Relaxed crystal structures

Ti2B (R-3m), relaxed in r2SCAN:
{"group": "R-3m", "cell": {"a": 3.202, "c": 14.428}, "sites": [["B", "3a", 0, 0, 0], ["Ti", "6c", 0, 0, 0.25]]}

Ti2F (R-3m), relaxed in r2SCAN:
{"group": "R-3m", "cell": {"a": 2.886, "c": 16.738}, "sites": [["F", "3a", 0, 0, 0], ["Ti", "6c", 0, 0, 0.2334]]}
